Relaxed point defects in Cu2ZnIn2S5 (C2221)

Each is one defect in a periodic cell, named by the atoms that it adds and removes. Nearby atoms may have rearranged, and its site needn't be the most stable one. Unless it was free, the lattice is the bulk crystal's, which may come from another functional.

Zn in place of one S atom (Cu16In16S39Zn9, charge -4), loosely relaxed in r2SCAN:
80
Lattice="0 10.9985 0 0 5.4992 -10.9758 -13.8324 2.7496 5.4879" pbc="T T T"
S -0.041 12.234 -9.566
S -2.729 9.637 -9.505
S -2.784 15.088 -9.393
Cu -4.054 8.182 -8.328
Cu -1.336 5.464 -8.229
Cu -1.44 11.026 -8.189
Cu -4.24 13.697 -8.237
Zn -6.927 10.977 -8.091
S -5.433 9.465 -7.101
S -2.758 6.815 -7.016
S -2.898 12.314 -6.965
S -5.665 14.971 -6.94
S -8.226 17.631 -6.938
S -0.041 9.803 -6.833
S -8.1 11.748 -6.185
In -4.198 5.392 -5.522
Zn -6.999 8.101 -5.541
Cu -12.455 8.164 -5.486
In -1.443 8.264 -5.476
In -1.419 13.69 -5.544
Cu -12.454 13.844 -5.518
Cu -9.676 16.463 -5.547
In -4.431 10.944 -5.411
Zn -6.919 13.631 -5.387
Cu -10.024 10.831 -5.246
Zn -7.696 10.058 -4.574
S -11.018 6.854 -4.302
S -11.16 12.469 -4.191
S -8.229 15.206 -4.223
S -5.526 6.86 -4.099
S -13.81 9.472 -4.115
S -0.032 12.205 -4.132
S -2.674 4.162 -3.981
S -2.841 9.633 -3.973
S -5.414 12.631 -3.903
In -9.522 8.844 -3.289
Cu -4.206 8.203 -2.778
Cu -1.439 11.001 -2.764
In -12.367 16.54 -2.79
Zn -6.971 5.585 -2.749
Cu -1.338 5.553 -2.727
In -12.441 10.986 -2.655
In -9.6 13.773 -2.741
Zn -6.943 11.039 -2.632
Cu -4.069 13.926 -2.642
S -2.795 6.864 -1.511
S -8.32 6.983 -1.52
S -2.76 12.405 -1.489
S -5.6 4.135 -1.416
S -13.812 6.994 -1.358
S -5.479 9.553 -1.428
S -0.061 9.777 -1.389
S -11.076 9.624 -1.204
S -8.221 12.455 -1.202
S -11.018 15.155 -1.227
Cu -9.582 5.647 -0.117
Zn -6.98 8.267 -0.138
Cu -9.724 11.067 -0.085
In -1.314 2.769 -0.024
In -1.402 8.245 0.012
Cu -12.423 8.26 0.029
In -4.148 10.978 0.021
Cu -12.421 13.786 -0.016
Zn -6.907 2.86 0.075
In -4.224 5.556 0.066
S -8.201 9.819 1.04
S -11.016 6.905 1.18
S -11.05 12.427 1.23
S -8.261 4.313 1.326
S -13.828 9.524 1.365
S -5.547 12.456 1.422
S -5.708 6.965 1.453
In -12.381 5.53 2.629
Zn -6.914 10.895 2.581
In -9.58 2.752 2.758
In -9.218 8.095 2.815
In -12.38 10.997 2.779
S -13.777 7.033 4.08
S -11.13 4.069 4.211
S -11.023 9.576 4.194

Zn in place of one S atom (Cu16In16S39Zn9, charge +1, atomic moments summing to 0.7 μB), relaxed in r2SCAN:
80
Lattice="0 10.9985 0 0 5.4992 -10.9758 -13.8324 2.7496 5.4879" pbc="T T T"
S 0.001 12.214 -9.607
S -2.769 9.613 -9.48
S -2.827 15.134 -9.516
Cu -4.203 8.295 -8.274
Zn -6.915 11.024 -8.23
Cu -1.389 10.968 -8.227
Cu -4.196 13.759 -8.233
Zn -6.912 16.518 -8.229
Cu -1.628 5.242 -7.995
S -2.809 6.912 -7.029
S -2.779 12.379 -7.04
S -5.597 9.562 -6.946
S -5.589 15.066 -6.941
S -8.241 6.814 -6.783
S -8.246 12.311 -6.785
Cu -12.206 7.998 -5.723
In -4.217 5.525 -5.485
Zn -6.921 8.275 -5.496
In -1.369 8.281 -5.501
Cu -9.639 11.046 -5.451
In -4.201 11.016 -5.507
Cu -12.442 13.716 -5.502
In -1.42 13.744 -5.478
Zn -6.938 13.778 -5.505
Cu -9.639 16.515 -5.489
S -11.008 6.888 -4.204
S -8.238 9.717 -4.194
S -11.064 12.366 -4.243
S -8.253 15.217 -4.187
S -0.002 6.732 -4.101
Zn -13.83 9.09 -4.119
S -5.619 12.464 -4.078
S -2.797 4.155 -3.975
S -5.605 6.975 -4.049
S -2.806 9.623 -3.991
Zn -6.917 5.518 -2.754
Cu -4.204 8.268 -2.758
Zn -6.916 11.016 -2.756
Cu -1.442 11.033 -2.785
Cu -4.255 13.799 -2.81
Cu -1.393 5.505 -2.731
In -9.587 8.3 -2.682
In -12.408 10.851 -2.729
In -9.65 13.739 -2.75
In -12.434 16.458 -2.735
S -2.898 12.386 -1.642
S -5.604 4.074 -1.452
S -2.807 6.891 -1.545
S -5.617 9.545 -1.462
S -13.79 7.058 -1.356
S -0.042 9.816 -1.387
S -13.787 12.509 -1.404
S -0.043 4.257 -1.35
S -8.222 6.794 -1.286
S -8.223 12.319 -1.303
S -11.022 15.135 -1.206
S -10.933 9.64 -1.106
In -4.249 11.047 -0.064
In -1.427 2.602 -0.017
Zn -6.918 2.774 -0.009
Cu -9.634 5.52 0.01
In -4.179 5.491 -0.001
In -1.4 8.213 -0.011
Cu -12.396 8.293 0.031
Zn -6.913 8.252 0.008
Cu -12.434 13.748 -0.022
Cu -9.566 11.053 0.06
S -11.036 6.873 1.24
S -11.025 12.406 1.227
S -8.228 4.228 1.289
S -8.217 9.701 1.32
S -5.58 6.957 1.442
S -5.604 12.469 1.44
S -13.826 14.971 1.353
In -9.602 2.778 2.731
In -12.412 11.007 2.732
In -12.464 5.524 2.753
In -9.642 8.264 2.753
S -11.021 4.153 4.276
S -11.053 9.634 4.288

Zn in place of one S atom (Cu16In16S39Zn9, charge -1, atomic moments summing to 0.6 μB), relaxed in r2SCAN:
80
Lattice="0 10.9985 0 0 5.4992 -10.9758 -13.8324 2.7496 5.4879" pbc="T T T"
S -0.013 12.257 -9.631
S -2.819 9.626 -9.484
S -2.797 15.145 -9.475
Cu -1.367 5.538 -8.294
Cu -4.197 8.245 -8.254
Cu -1.496 11.094 -8.324
Cu -4.215 13.795 -8.271
Zn -6.894 16.512 -8.236
S -2.786 6.879 -7.047
S -5.596 9.537 -6.96
S -2.856 12.43 -7.029
S -0.156 9.942 -6.895
S -5.603 15.054 -6.942
S -8.238 6.784 -6.812
S -8.254 12.278 -6.812
In -4.172 5.504 -5.523
Cu -12.422 8.221 -5.453
Zn -6.926 8.244 -5.494
In -1.417 8.33 -5.55
In -4.21 10.999 -5.512
Zn -6.926 13.721 -5.519
In -1.391 13.735 -5.515
Cu -12.446 13.753 -5.494
Cu -9.626 16.49 -5.498
Cu -9.629 11.009 -5.446
S -10.972 6.877 -4.277
S -11.085 12.368 -4.289
S -8.23 9.651 -4.215
S -8.226 15.165 -4.222
S -0.114 6.775 -4.078
S -5.577 6.928 -4.079
S -13.798 9.511 -4.123
S -5.609 12.436 -4.062
S -2.799 4.11 -3.993
S -2.826 9.637 -3.967
Zn -6.859 5.433 -2.796
Cu -4.213 8.242 -2.772
Zn -6.938 10.943 -2.807
Cu -1.385 10.987 -2.764
In -9.681 13.721 -2.811
Cu -4.168 13.699 -2.785
In -12.388 16.533 -2.804
Cu -1.444 5.475 -2.728
In -9.693 8.334 -2.513
In -12.377 10.977 -2.493
S -5.553 3.987 -1.477
S -2.822 6.884 -1.531
S -5.6 9.542 -1.463
S -2.776 12.365 -1.544
S -0.012 4.284 -1.39
S -13.826 7.046 -1.393
S -8.112 6.67 -1.331
S -8.246 12.28 -1.337
S -11.031 15.125 -1.252
Zn -11.068 9.614 -0.741
Cu -9.604 5.487 -0.055
Zn -6.898 8.17 -0.068
Cu -12.467 13.762 -0.073
In -1.373 2.731 0.019
In -4.215 5.486 -0.027
In -1.402 8.274 -0.033
In -4.2 11.003 -0.038
Zn -6.921 13.746 -0.037
Cu -12.683 8.04 0.295
Cu -9.406 11.219 0.297
S -11.029 6.813 1.213
S -11.054 12.434 1.204
S -8.226 4.188 1.28
S -8.167 9.648 1.299
S -5.581 6.943 1.441
S -5.6 12.45 1.415
S -13.83 14.977 1.365
Zn -6.913 5.495 2.726
In -9.65 8.241 2.719
In -12.42 10.99 2.721
In -9.631 2.784 2.761
In -12.432 5.466 2.783
S -13.805 12.54 4.096
S -11.033 9.615 4.247
S -11.025 4.116 4.305

Zn in place of one In atom (Cu16In15S40Zn9, charge -1), relaxed in r2SCAN:
80
Lattice="0 10.9985 0 0 5.4992 -10.9758 -13.8324 2.7496 5.4879" pbc="T T T"
S -0.005 6.709 -9.608
S -0.019 12.242 -9.625
S -2.79 9.621 -9.45
S -2.886 15.198 -9.519
Cu -1.437 5.471 -8.271
Cu -4.205 8.216 -8.275
Cu -4.189 13.779 -8.258
Cu -1.39 11.003 -8.239
S -2.798 6.868 -7.017
S -5.591 9.533 -6.95
S -2.803 12.382 -7.03
S -0.014 4.276 -6.872
S 0.001 9.774 -6.861
S -5.596 15.046 -6.928
S -8.214 6.786 -6.804
S -8.235 12.291 -6.792
In -4.196 5.497 -5.482
Cu -12.431 8.242 -5.491
Zn -6.915 8.249 -5.492
In -1.412 8.244 -5.489
Cu -9.625 10.996 -5.479
In -4.196 10.995 -5.499
Cu -12.451 13.743 -5.49
Zn -6.916 13.749 -5.491
In -1.409 13.744 -5.487
Cu -9.625 16.496 -5.504
S -11.021 6.87 -4.27
S -11.034 12.377 -4.268
S -8.216 9.708 -4.178
S -8.236 15.202 -4.189
S -0.015 12.211 -4.104
S -5.599 12.445 -4.054
S -5.591 6.96 -4.032
S -2.798 9.625 -3.964
S -2.806 4.109 -3.948
In -12.447 10.991 -2.759
In -12.443 16.494 -2.754
Zn -6.914 5.507 -2.735
Cu -1.392 5.486 -2.738
In -9.619 8.249 -2.744
Cu -4.208 8.272 -2.709
Zn -6.854 10.972 -2.697
Cu -1.435 11.02 -2.705
In -9.625 13.742 -2.737
Cu -4.19 13.705 -2.72
S -5.594 4.05 -1.453
S -2.791 6.87 -1.529
S -2.886 12.289 -1.458
S -0.02 4.246 -1.352
S -5.523 9.612 -1.38
S -0.005 9.777 -1.372
S -8.22 6.815 -1.283
S -8.232 12.291 -1.301
S -11.036 9.621 -1.227
S -11.036 15.125 -1.22
In -1.472 2.678 -0.028
Cu -9.618 5.495 -0.001
In -4.19 5.497 -0.002
Cu -12.435 8.236 -0.011
Zn -6.857 8.3 -0.023
In -1.472 8.31 0.027
Cu -9.633 10.997 -0.004
Zn -4.214 10.994 -0.001
Cu -12.438 13.749 0.006
Zn -6.859 13.699 0.016
S -11.035 6.862 1.219
S -11.037 12.366 1.224
S -8.219 4.179 1.283
S -8.233 9.699 1.296
S -5.594 6.947 1.444
S -13.83 9.46 1.37
S -5.526 12.381 1.372
In -9.623 2.742 2.739
Zn -6.91 5.493 2.73
In -9.625 8.248 2.731
Zn -6.855 11.019 2.691
In -12.444 5.494 2.753
In -12.445 10.994 2.756
S -11.023 4.119 4.268
S -11.033 9.609 4.266

In in place of one S atom (Cu16In17S39Zn8, charge +1), loosely relaxed in r2SCAN:
80
Lattice="0 10.9985 0 0 5.4992 -10.9758 -13.8324 2.7496 5.4879" pbc="T T T"
In -0.002 6.374 -9.603
S 0.001 12.213 -9.608
S -2.777 9.637 -9.496
S -2.848 15.11 -9.54
Cu -4.193 8.31 -8.286
Zn -6.914 11.023 -8.223
Cu -1.396 10.983 -8.223
Cu -4.195 13.757 -8.223
Zn -6.882 16.529 -8.219
Cu -1.703 5.138 -7.934
S -2.806 6.902 -7.045
S -2.782 12.375 -7.031
S -5.595 9.555 -6.946
S -5.582 15.066 -6.932
S -8.233 6.814 -6.783
S -8.263 12.3 -6.792
Cu -12.141 7.908 -5.779
In -4.22 5.534 -5.483
Zn -6.923 8.277 -5.493
In -1.369 8.285 -5.515
In -4.212 11.013 -5.499
Cu -12.433 13.726 -5.505
Zn -6.961 13.777 -5.528
Cu -9.638 16.511 -5.504
Cu -9.645 11.052 -5.43
In -1.429 13.721 -5.448
S -10.988 6.862 -4.189
S -8.242 9.714 -4.191
S -11.052 12.39 -4.224
S -8.246 15.229 -4.2
S -0.009 6.726 -4.122
S -5.653 12.467 -4.11
S -2.803 4.165 -3.979
S -5.606 6.98 -4.049
S -2.805 9.616 -3.999
Cu -4.308 13.841 -2.87
Zn -6.918 5.523 -2.757
Cu -4.207 8.274 -2.762
Zn -6.917 11.019 -2.761
Cu -1.437 11.024 -2.767
Cu -1.396 5.513 -2.74
In -9.581 8.302 -2.666
In -9.626 13.759 -2.748
In -12.432 16.44 -2.724
In -12.288 10.888 -2.595
S -2.989 12.366 -1.735
S -2.816 6.889 -1.556
S -5.61 4.083 -1.458
S -5.63 9.536 -1.468
S -0.043 4.282 -1.36
S -0.033 9.787 -1.41
S -13.79 12.539 -1.39
S -8.215 6.79 -1.279
S -13.799 7.026 -1.337
S -8.208 12.329 -1.303
S -11.014 15.134 -1.195
S -10.851 9.622 -1.018
In -1.552 2.631 -0.152
In -4.264 11.05 -0.083
Zn -6.914 2.785 -0.009
Cu -9.631 5.524 0.018
In -4.2 5.508 -0.002
In -1.399 8.195 -0.026
Cu -12.405 8.284 0.019
Zn -6.915 8.255 0.016
Cu -12.43 13.756 -0.008
Cu -9.511 11.091 0.106
S -11.04 6.866 1.243
S -11.011 12.416 1.231
S -8.225 4.233 1.295
S -8.184 9.708 1.352
S -5.593 12.479 1.435
S -13.822 14.968 1.379
S -5.586 6.964 1.455
In -9.593 2.783 2.738
In -9.637 8.263 2.74
In -12.4 10.986 2.698
In -12.463 5.53 2.769
S -11.022 4.146 4.293
S -11.051 9.63 4.278

In in place of one S atom (Cu16In17S39Zn8, charge +3), relaxed in r2SCAN:
80
Lattice="0 10.9985 0 0 5.4992 -10.9758 -13.8324 2.7496 5.4879" pbc="T T T"
In -0.001 6.248 -9.608
S -0.001 12.195 -9.603
S -2.808 9.638 -9.456
S -2.824 15.108 -9.521
Cu -4.212 8.283 -8.253
Zn -6.916 11.021 -8.226
Cu -1.422 10.985 -8.219
Cu -4.204 13.764 -8.224
Cu -1.698 5.169 -7.92
S -2.819 6.899 -7.018
S -2.798 12.386 -7.026
S -5.599 9.558 -6.946
S -0.001 9.809 -6.854
S -5.596 15.068 -6.944
S -8.241 6.815 -6.784
S -8.236 12.308 -6.776
Cu -12.138 7.934 -5.802
In -4.247 5.519 -5.468
Zn -6.92 8.273 -5.495
In -1.392 8.262 -5.473
Cu -9.638 11.041 -5.463
In -4.22 11.01 -5.501
Cu -12.425 13.736 -5.505
In -1.442 13.73 -5.459
Zn -6.925 13.777 -5.498
Cu -9.641 16.522 -5.493
S -11.03 12.396 -4.267
S -11.014 6.879 -4.198
S -8.237 9.726 -4.201
S -8.247 15.233 -4.202
S -0.007 12.214 -4.122
S -5.608 12.465 -4.054
S -2.801 4.152 -3.962
S -5.611 6.98 -4.036
S -2.815 9.622 -3.979
Zn -6.92 5.518 -2.751
Cu -4.207 8.258 -2.757
Zn -6.915 11.01 -2.751
Cu -1.448 11.001 -2.783
Cu -4.233 13.77 -2.789
Cu -1.397 5.514 -2.748
In -9.565 8.303 -2.695
In -9.602 13.768 -2.744
In -12.43 16.425 -2.725
In -12.33 11.052 -2.642
S -2.814 6.874 -1.55
S -2.854 12.37 -1.616
S -5.597 4.065 -1.455
S -5.605 9.544 -1.466
S -0.033 9.782 -1.411
S -8.227 6.798 -1.286
S -13.789 7.035 -1.343
S -8.227 12.311 -1.3
S -11.012 15.124 -1.2
S -10.97 9.636 -1.128
In -1.518 2.814 -0.118
Zn -6.916 2.773 -0.01
Cu -9.625 5.513 0.007
In -4.231 5.528 -0.004
In -1.395 8.178 -0.025
Cu -12.393 8.274 0.029
Zn -6.916 8.26 -0.001
Cu -9.58 11.032 0.044
In -4.27 11.039 -0.041
Cu -12.441 13.776 -0.004
S -11.023 6.874 1.223
S -11.029 12.405 1.202
S -8.219 4.232 1.279
S -8.228 9.702 1.304
S -13.826 9.469 1.379
S -5.604 12.476 1.447
S -5.594 6.981 1.456
In -9.574 2.765 2.705
In -12.434 5.506 2.72
In -12.38 10.98 2.706
Zn -6.918 11.02 2.744
In -9.621 8.252 2.752
S -13.825 7.046 4.1
S -11.004 4.142 4.258
S -11.032 9.632 4.278

In in place of one S atom (Cu16In17S39Zn8, charge -1), loosely relaxed in r2SCAN:
80
Lattice="0 10.9985 0 0 5.4992 -10.9758 -13.8324 2.7496 5.4879" pbc="T T T"
In -0.002 5.983 -9.603
S -2.802 9.681 -9.471
S -2.962 15.032 -9.499
Cu -4.193 8.309 -8.285
Cu -1.403 11.016 -8.228
Cu -4.274 13.697 -8.179
Zn -6.884 16.533 -8.243
Cu -1.77 5.078 -7.887
S -2.808 6.903 -7.055
S -2.805 12.388 -6.988
S -5.605 9.552 -6.937
S -5.606 15.077 -6.921
S -8.212 6.827 -6.801
S -8.242 12.296 -6.789
S -0.027 4.21 -6.718
Cu -12.079 7.798 -5.847
In -1.357 8.327 -5.56
In -4.201 5.536 -5.49
Zn -6.924 8.277 -5.478
In -4.214 11.002 -5.489
Cu -12.419 13.758 -5.507
Zn -6.932 13.756 -5.504
Cu -9.559 16.462 -5.544
Cu -9.642 11.04 -5.438
In -1.435 13.674 -5.36
S -11.014 12.44 -4.255
S -0.045 6.707 -4.192
S -10.885 6.791 -4.225
S -8.24 9.716 -4.183
S -8.202 15.206 -4.19
S -5.628 12.458 -4.076
S -13.83 14.993 -4.122
S -2.842 4.16 -3.951
S -5.597 6.985 -4.042
S -2.799 9.628 -3.994
In -12.553 10.907 -2.852
Cu -1.441 5.553 -2.766
Zn -6.923 11.023 -2.75
Cu -4.275 13.792 -2.781
Zn -6.92 5.535 -2.749
In -9.65 8.33 -2.674
Cu -4.206 8.297 -2.75
Cu -1.443 11.032 -2.729
In -9.656 13.785 -2.746
In -12.469 16.536 -2.744
S -2.877 12.43 -1.626
S -2.814 6.931 -1.53
S -5.614 9.575 -1.452
S -5.618 4.095 -1.443
S -0.031 4.383 -1.41
S -13.796 12.631 -1.357
S -8.228 6.825 -1.297
S -8.22 12.342 -1.311
S -11.03 15.185 -1.218
S -10.954 9.686 -1.124
In -4.186 11.078 -0.075
Zn -6.921 2.782 -0.005
Cu -9.622 5.536 0.004
In -4.177 5.517 0.001
Cu -12.381 8.289 -0.01
Zn -6.917 8.273 -0.003
In -1.381 8.279 0.002
Cu -9.558 11.048 0.034
Cu -12.39 13.788 0.013
In -1.262 2.656 0.084
S -11.025 6.881 1.238
S -10.993 12.41 1.206
S -8.247 4.22 1.301
S -8.197 9.723 1.324
S -5.632 6.946 1.438
S -5.592 12.481 1.426
S -13.788 14.958 1.443
In -12.397 10.92 2.611
Zn -6.92 5.506 2.745
In -9.612 8.258 2.733
In -9.638 2.78 2.756
In -12.466 5.575 2.8
S -13.816 12.442 3.972
S -11.019 9.641 4.235
S -11.04 4.144 4.312

In in place of one S atom (Cu16In17S39Zn8, charge +2, atomic moments summing to 0.7 μB), relaxed in r2SCAN:
80
Lattice="0 10.9985 0 0 5.4992 -10.9758 -13.8324 2.7496 5.4879" pbc="T T T"
In -0.003 6.327 -9.605
S 0 12.205 -9.605
S -2.794 9.639 -9.477
S -2.834 15.113 -9.531
Cu -4.202 8.292 -8.27
Zn -6.914 11.022 -8.225
Cu -1.41 10.985 -8.221
Cu -4.198 13.763 -8.224
Zn -6.908 16.522 -8.226
Cu -1.695 5.155 -7.929
S -2.811 6.899 -7.031
S -2.79 12.381 -7.028
S -5.596 9.556 -6.949
S -5.59 15.069 -6.941
S -8.238 6.816 -6.783
S -8.248 12.304 -6.782
Cu -12.141 7.921 -5.786
In -4.234 5.526 -5.477
Zn -6.92 8.277 -5.495
In -1.381 8.275 -5.496
In -4.214 11.01 -5.502
Cu -12.429 13.731 -5.505
In -1.435 13.726 -5.453
Zn -6.941 13.777 -5.513
Cu -9.638 16.516 -5.498
Cu -9.642 11.045 -5.447
S -11 6.869 -4.193
S -8.239 9.72 -4.196
S -11.042 12.391 -4.245
S -8.245 15.229 -4.2
S -0.002 6.723 -4.117
S -5.63 12.465 -4.08
S -2.802 4.159 -3.972
S -5.608 6.981 -4.043
S -2.809 9.62 -3.99
Zn -6.916 5.52 -2.754
Cu -4.206 8.267 -2.759
Zn -6.916 11.013 -2.754
Cu -1.444 11.012 -2.777
Cu -4.27 13.801 -2.827
Cu -1.399 5.515 -2.745
In -9.572 8.301 -2.683
In -9.616 13.762 -2.747
In -12.434 16.435 -2.724
In -12.308 10.968 -2.618
S -2.925 12.37 -1.676
S -2.814 6.884 -1.551
S -5.604 4.073 -1.454
S -5.615 9.542 -1.466
S -0.019 4.29 -1.375
S -0.034 9.786 -1.408
S -13.811 12.547 -1.38
S -8.219 6.792 -1.283
S -13.794 7.029 -1.337
S -8.219 12.319 -1.302
S -11.014 15.129 -1.199
S -10.907 9.626 -1.072
In -1.533 2.723 -0.131
In -4.264 11.048 -0.062
Zn -6.915 2.775 -0.009
Cu -9.628 5.518 0.011
In -4.211 5.518 -0.004
In -1.396 8.187 -0.024
Cu -12.397 8.277 0.027
Zn -6.913 8.256 0.005
Cu -12.438 13.768 -0.007
Cu -9.55 11.058 0.073
S -11.03 6.869 1.235
S -11.023 12.411 1.217
S -8.22 4.232 1.285
S -8.209 9.702 1.323
S -5.601 12.474 1.444
S -13.83 14.966 1.373
S -5.588 6.971 1.454
In -9.584 2.774 2.721
In -12.449 5.518 2.747
In -9.629 8.258 2.748
In -12.393 10.984 2.704
S -11.014 4.142 4.276
S -11.043 9.631 4.279

In in place of one Cu atom (Cu15In17S40Zn8, charge +2), relaxed in r2SCAN:
80
Lattice="0 10.9985 0 0 5.4992 -10.9758 -13.8324 2.7496 5.4879" pbc="T T T"
S -0.094 6.827 -9.505
S -2.821 9.643 -9.441
S -2.811 15.137 -9.44
Cu -1.437 5.464 -8.174
Cu -4.202 8.25 -8.236
Zn -6.897 10.999 -8.228
Cu -1.407 11.002 -8.237
Cu -4.198 13.75 -8.228
Zn -6.888 16.488 -8.239
S -2.814 6.875 -7.014
S -2.806 12.366 -7.025
S -5.594 9.541 -6.94
S -5.59 15.043 -6.935
S -0.004 4.269 -6.844
S -8.216 6.791 -6.784
S -0.027 9.796 -6.845
S -8.217 12.295 -6.782
In -4.211 5.497 -5.482
In -12.427 8.247 -5.49
Zn -6.895 8.249 -5.491
In -1.43 8.247 -5.488
In -4.211 10.999 -5.496
Cu -12.405 13.743 -5.49
Zn -6.897 13.749 -5.49
In -1.452 13.746 -5.488
Cu -9.578 16.449 -5.538
Cu -9.576 11.046 -5.44
S -11.018 12.382 -4.268
S -10.929 6.77 -4.162
S -8.215 9.704 -4.195
S -8.216 15.201 -4.196
S -0.024 6.695 -4.135
S -0.004 12.222 -4.135
S -13.823 14.939 -4.128
S -2.805 4.131 -3.952
S -5.594 6.958 -4.041
S -2.814 9.622 -3.964
S -5.591 12.452 -4.043
Zn -6.899 5.504 -2.753
Cu -1.435 11.03 -2.8
Cu -4.198 13.747 -2.753
Cu -1.403 5.492 -2.738
Cu -4.202 8.248 -2.743
In -9.538 8.314 -2.663
Zn -6.893 11.01 -2.74
In -12.37 11.092 -2.661
In -9.589 13.75 -2.746
In -12.492 16.41 -2.654
S -5.599 4.039 -1.462
S -2.817 6.855 -1.538
S -0.094 9.665 -1.472
S -2.81 12.358 -1.538
S -5.598 9.54 -1.45
S -8.215 6.785 -1.281
S -8.231 12.285 -1.296
S -11.041 9.615 -1.195
S -11.003 15.103 -1.204
In -1.499 2.831 -0.066
Cu -9.618 5.497 -0.001
In -4.244 5.501 -0.003
Cu -12.435 8.236 0.006
Zn -6.907 8.257 0.014
Cu -9.625 10.997 0
In -4.226 10.998 -0.003
Zn -6.904 13.742 -0.017
Cu -12.438 13.752 -0.012
In -1.499 8.164 0.067
S -11 6.891 1.202
S -11.039 12.38 1.194
S -8.211 4.214 1.279
S -8.229 9.711 1.296
S -5.596 12.458 1.446
S -5.598 6.962 1.457
In -12.493 5.583 2.649
In -9.536 2.685 2.66
In -9.59 8.247 2.745
In -12.37 10.901 2.658
S -13.821 7.05 4.126
S -10.929 4.226 4.159
S -11.021 9.611 4.268

In in place of one Cu atom (Cu15In17S40Zn8, charge +1, atomic moments summing to 0.7 μB), relaxed in r2SCAN:
80
Lattice="0 10.9985 0 0 5.4992 -10.9758 -13.8324 2.7496 5.4879" pbc="T T T"
S -0.128 6.868 -9.472
S -2.842 9.659 -9.437
S -2.8 15.13 -9.446
Cu -1.437 5.468 -8.175
Cu -4.205 8.25 -8.237
Zn -6.907 10.999 -8.23
Cu -1.407 11.002 -8.237
Cu -4.195 13.754 -8.231
Zn -6.887 16.493 -8.235
S -2.826 6.877 -7.005
S -2.809 12.371 -7.029
S -0.003 4.264 -6.858
S -5.608 9.537 -6.943
S -5.584 15.049 -6.935
S -8.221 6.79 -6.791
S -0.028 9.818 -6.824
S -8.205 12.304 -6.778
In -4.214 5.505 -5.474
In -12.433 8.239 -5.483
In -1.423 8.247 -5.488
Zn -6.912 8.25 -5.491
In -4.214 10.994 -5.506
Cu -12.405 13.743 -5.489
Zn -6.884 13.75 -5.491
In -1.444 13.746 -5.49
Cu -9.576 16.443 -5.538
Cu -9.578 11.048 -5.438
S -11.016 12.385 -4.258
S -0.025 6.673 -4.158
S -8.221 9.705 -4.187
S -8.205 15.19 -4.198
S -10.888 6.73 -4.133
S -0.002 12.229 -4.124
S -13.821 14.936 -4.125
S -2.806 4.129 -3.953
S -5.609 6.962 -4.038
S -2.825 9.622 -3.974
S -5.587 12.449 -4.045
Zn -6.908 5.504 -2.75
Cu -1.438 11.032 -2.804
Cu -4.195 13.745 -2.754
Cu -1.404 5.495 -2.74
In -9.549 8.286 -2.668
Cu -4.205 8.251 -2.745
Zn -6.89 11.007 -2.744
In -12.397 11.094 -2.664
In -9.592 13.758 -2.741
In -12.466 16.407 -2.66
S -5.604 4.034 -1.47
S -2.84 6.841 -1.543
S -0.133 9.629 -1.513
S -2.802 12.37 -1.538
S -5.595 9.543 -1.444
S -8.196 6.788 -1.266
S -8.226 12.281 -1.3
S -11.031 9.628 -1.21
S -10.998 15.088 -1.178
In -1.489 2.838 -0.04
Cu -9.613 5.497 0
In -4.26 5.499 -0.002
Cu -12.429 8.239 -0.022
In -1.485 8.159 0.043
Zn -6.905 8.263 0.022
Cu -9.621 10.995 -0.001
In -4.208 10.999 -0.003
Cu -12.431 13.746 0.017
Zn -6.903 13.737 -0.023
S -10.996 6.905 1.181
S -11.032 12.363 1.212
S -8.196 4.208 1.267
S -8.227 9.715 1.303
S -5.594 12.454 1.44
S -5.603 6.966 1.463
In -9.552 2.71 2.667
In -12.467 5.583 2.656
In -9.594 8.238 2.743
In -12.4 10.896 2.663
S -10.899 4.258 4.138
S -13.822 7.055 4.121
S -11.019 9.609 4.262

In in place of one Zn atom (Cu16In17S40Zn7, charge +1), relaxed in r2SCAN:
80
Lattice="0 10.9985 0 0 5.4992 -10.9758 -13.8324 2.7496 5.4879" pbc="T T T"
S -0.001 12.213 -9.61
S -2.782 9.628 -9.459
S -2.795 15.128 -9.449
Cu -4.159 8.229 -8.275
Cu -1.384 5.497 -8.24
Cu -1.388 10.999 -8.236
Cu -4.191 13.755 -8.239
S -2.786 6.874 -7.024
S -5.508 9.623 -7.007
S -2.778 12.393 -7.031
S -0.005 9.781 -6.864
S -5.601 15.041 -6.941
S -8.32 17.728 -6.867
S -8.232 12.303 -6.792
In -4.13 5.439 -5.525
Cu -12.427 8.243 -5.492
In -1.388 8.247 -5.489
In -6.918 8.251 -5.491
Cu -9.655 11.038 -5.509
In -4.13 11.06 -5.459
Cu -12.44 13.745 -5.492
In -1.366 13.746 -5.49
Zn -6.919 13.752 -5.491
Cu -9.652 16.461 -5.471
S -11.035 6.864 -4.275
S -11.044 12.38 -4.268
S -8.234 15.192 -4.187
S -0.005 6.711 -4.117
S -13.828 9.461 -4.125
S -8.319 9.768 -4.111
S -2.78 4.104 -3.953
S -5.512 6.873 -3.977
S -2.79 9.621 -3.959
S -5.602 12.456 -4.043
In -12.448 10.999 -2.751
Zn -6.931 5.442 -2.706
Cu -1.388 5.493 -2.744
In -9.703 8.213 -2.686
Cu -4.164 8.263 -2.708
Zn -6.894 11.047 -2.693
Cu -1.386 10.995 -2.742
Cu -4.191 13.74 -2.744
In -9.652 13.75 -2.738
In -12.443 16.486 -2.747
S -2.782 6.869 -1.524
S -5.595 9.555 -1.452
S -2.793 12.367 -1.534
S -5.582 4.03 -1.435
S -0.001 4.279 -1.371
S -13.823 7.035 -1.378
S -8.228 6.791 -1.299
S -8.246 12.314 -1.281
S -11.054 9.638 -1.199
S -11.036 15.128 -1.213
In -1.393 2.74 -0.008
Zn -6.913 2.752 0.008
Cu -9.63 5.498 -0.002
In -4.184 5.499 -0.004
Cu -12.437 8.243 0.007
Zn -6.913 8.253 -0.013
In -1.394 8.254 0.005
Cu -9.633 10.996 -0.001
In -4.18 10.999 -0.005
Cu -12.438 13.746 -0.012
S -11.034 6.866 1.212
S -11.054 12.354 1.196
S -8.229 4.206 1.297
S -8.244 9.684 1.28
S -5.582 6.967 1.428
S -5.593 12.444 1.444
S -13.824 14.957 1.373
In -9.705 2.784 2.682
In -12.443 5.506 2.742
Zn -6.931 5.556 2.7
In -9.65 8.246 2.736
In -12.448 10.991 2.746
Zn -6.892 10.957 2.688
S -13.829 12.529 4.119
S -11.036 4.131 4.273
S -11.044 9.614 4.267
